Relaxed crystal structures

Lu2Ge2O7 (P21), relaxed in r2SCAN:
{"group": "P2_1", "cell": {"a": 7.177, "b": 5.178, "c": 13.113, "beta": 98.09}, "sites": [["Lu", "2a", 0.139, 0, 0.0602], ["Lu", "2a", 0.2363, 0.421, 0.4372], ["Lu", "2a", 0.2865, 0.8962, 0.6377], ["Lu", "2a", 0.3567, 0.4306, 0.8926], ["Ge", "2a", 0.0338, 0.4238, 0.636], ["Ge", "2a", 0.0706, 0.9301, 0.8194], ["Ge", "2a", 0.4067, 0.4369, 0.173], ["Ge", "2a", 0.4595, 0.9278, 0.3575], ["O", "2a", 0.0014, 0.0917, 0.6804], ["O", "2a", 0.0558, 0.6752, 0.5353], ["O", "2a", 0.0715, 0.214, 0.9023], ["O", "2a", 0.1298, 0.6221, 0.741], ["O", "2a", 0.1425, 0.7236, 0.9317], ["O", "2a", 0.1722, 0.3142, 0.1849], ["O", "2a", 0.2188, 1.0017, 0.3845], ["O", "2a", 0.2729, 0.3064, 0.6037], ["O", "2a", 0.3264, 0.0386, 0.8025], ["O", "2a", 0.3628, 0.7516, 0.125], ["O", "2a", 0.415, 0.2488, 0.0538], ["O", "2a", 0.4156, 0.5931, 0.3267], ["O", "2a", 0.4661, 0.6667, 0.5406], ["O", "2a", 0.491, 0.6324, 0.7452]]}
